Relaxed structures from a DFT study of the aqueous cleavage of the Si-O bond of SiH-O at a corner of the cage Si4O6, whose other corners bear H (a cluster model of hydrogen silsesquioxane) by acid hydrolysis with H3O⁺; 3 further explicit waters

They can include metastable forms and fragments. Learned potentials proposed many of the starting structures.

The reactants' complex (13 H, 10 O and 4 Si atoms, charge +1, singlet), relaxed in B3LYP-D4 in a continuum of water:
27
pbc="F F F"
O -0.319 1.587 -0.519
Si -0.192 1.766 1.133
O 1.054 2.829 1.351
Si 2.526 2.495 0.661
O 2.186 2.267 -0.948
Si 1.043 1.151 -1.373
O 1.537 -0.265 -0.649
Si 1.831 -0.253 0.991
O 0.402 0.297 1.651
O 2.908 0.979 1.22
O -1.515 -1.826 1.964
O 0.193 -2.561 -1.73
O -2.765 0.332 -1.347
O -2.024 -1.999 -0.552
H -1.439 2.149 1.775
H 3.546 3.499 0.917
H 0.818 1.026 -2.804
H 2.257 -1.54 1.518
H -0.902 -1.072 2.067
H -2.29 -1.608 2.507
H -1.846 -1.921 0.454
H 0.566 -3.421 -1.477
H 0.833 -1.894 -1.411
H -2.947 0.39 -2.299
H -1.999 0.92 -1.191
H -2.32 -1.08 -0.897
H -1.141 -2.246 -1.011

The products' complex (13 H, 10 O and 4 Si atoms, charge +1, singlet), relaxed in B3LYP-D4 in a continuum of water:
27
pbc="F F F"
O 1.993 2.427 0.406
Si 1.642 2.071 -1.177
O 1.99 0.472 -1.321
Si 2.189 -0.668 -0.138
O 1.478 -0.007 1.221
Si 1.173 1.58 1.566
O -0.418 1.876 1.269
Si -1.151 2.312 -0.136
O 0.015 2.292 -1.299
O 1.518 -2.079 -0.531
O -2.283 1.154 -0.412
O -2.175 -1.38 0.301
O -0.638 -1.584 2.303
O -0.897 -2.435 -1.707
H 2.375 2.888 -2.135
H 3.608 -0.9 0.129
H 1.546 1.933 2.929
H -1.766 3.636 -0.056
H 0.636 -2.175 -0.971
H -2.991 1.293 -1.063
H -2.236 -0.404 0.073
H -1.722 -1.827 -0.487
H -1.551 -1.483 1.128
H 0.207 -1.172 2.03
H -0.422 -2.504 2.529
H -1.028 -1.95 -2.54
H -1.092 -3.365 -1.911

An intermediate (13 H, 10 O and 4 Si atoms, charge +1, singlet), relaxed in B3LYP-D4 in a continuum of water:
27
pbc="F F F"
O 2.903 -0.399 -1.576
Si 1.541 -1.352 -1.511
O 1.764 -2.307 -0.173
Si 2.015 -1.508 1.263
O 3.367 -0.58 1.006
Si 3.296 0.51 -0.242
O 1.971 1.442 0.054
Si 0.434 0.793 0.113
O 0.312 -0.325 -1.138
O 0.77 -0.437 1.379
O -1.544 -1.109 2.325
O -2.751 1.528 -1.183
O -3.147 -0.69 0.483
O -0.169 2.194 -1.138
H 1.317 -2.117 -2.731
H 2.148 -2.411 2.4
H 4.524 1.276 -0.407
H -0.675 1.328 0.899
H -1.771 -0.547 3.088
H -0.604 -0.857 2.016
H -2.24 -0.908 1.526
H -3.083 1.281 -2.062
H -3.342 2.241 -0.887
H -2.979 0.101 -0.087
H -3.159 -1.452 -0.119
H -1.152 2.077 -1.284
H 0.251 2.229 -2.015
